Relaxed point defects in Pd13Ca2Si2Mg (I4mm)

Each is one defect in a periodic cell, named by the atoms that it adds and removes. Nearby atoms may have rearranged, and its site needn't be the most stable one. Unless it was free, the lattice is the bulk crystal's, which may come from another functional.

One interstitial H atom (Ca8HMg4Pd52Si8), relaxed in r2SCAN with the lattice free:
73
Lattice="1.9995 -1.9994 -18.1996 -9.9803 1.9999 18.2014 -2 9.9795 18.2015" pbc="T T T"
Ca -0.014 -0.013 -8.89
Pd -2.009 -0.011 -6.699
Pd -0.014 1.984 -6.699
Si -2.011 1.986 -5.307
Pd -2.019 -0.009 -3.894
Pd -0.016 1.993 -3.895
Mg -4.008 -0.008 -1.97
Mg -0.016 -0.008 -2.028
Mg -0.016 3.982 -1.97
Pd -2.017 1.994 -1.898
Pd -4.007 1.982 0.013
Pd -0.014 1.989 0.028
Pd -2.005 3.982 0.014
Pd -0.015 5.979 0.029
H -0.065 7.959 0.296
Pd -4.007 3.982 2.091
Ca -5.993 1.997 2.19
Ca -2.021 1.996 2.189
Ca -2.021 5.968 2.19
Pd -7.997 1.989 4.323
Pd -4.006 1.987 4.321
Pd -6.001 3.982 4.323
Pd -2.012 3.981 4.322
Pd -4.006 5.976 4.323
Pd -2.014 7.972 4.323
Si -4.007 3.982 5.728
Pd -7.999 1.987 7.124
Pd -4.008 1.988 7.124
Pd -6.003 3.983 7.125
Pd -2.014 3.983 7.124
Pd -4.009 5.977 7.125
Pd -2.013 7.973 7.124
Ca -6.004 1.987 9.309
Pd -7.999 3.982 9.312
Pd -4.008 3.982 9.311
Ca -6.004 5.977 9.31
Ca -2.013 5.977 9.309
Pd -4.008 7.972 9.312
Pd -7.998 1.988 11.502
Pd -6.004 3.982 11.501
Pd -7.999 5.979 11.502
Pd -4.009 5.978 11.501
Pd -6.004 7.973 11.502
Pd -2.014 7.971 11.502
Si -7.999 3.986 12.894
Si -7.999 7.973 12.895
Si -4.011 7.973 12.894
Pd -7.994 1.991 14.306
Pd -6.006 3.989 14.306
Pd -7.998 5.981 14.308
Pd -4.013 5.981 14.306
Pd -6.006 7.973 14.307
Pd -2.015 7.969 14.307
Mg -6.006 5.981 16.236
Pd -7.995 3.992 16.302
Pd -7.995 7.971 16.303
Pd -4.018 7.969 16.302
Pd -8.01 5.982 18.213
Pd -6.007 7.982 18.214
Pd -7.998 9.972 18.23
Pd -4.014 9.972 18.229
Pd -9.997 5.982 20.303
Pd -6.007 9.972 20.303
Ca -7.992 7.968 20.39
Pd -9.996 9.972 20.382
Pd -9.997 7.973 22.524
Pd -7.999 9.971 22.524
Si -9.998 5.981 23.931
Si -9.998 9.972 23.927
Si -6.007 9.972 23.93
Pd -9.999 7.978 25.325
Pd -8.004 9.973 25.325
Pd -9.999 9.972 27.513
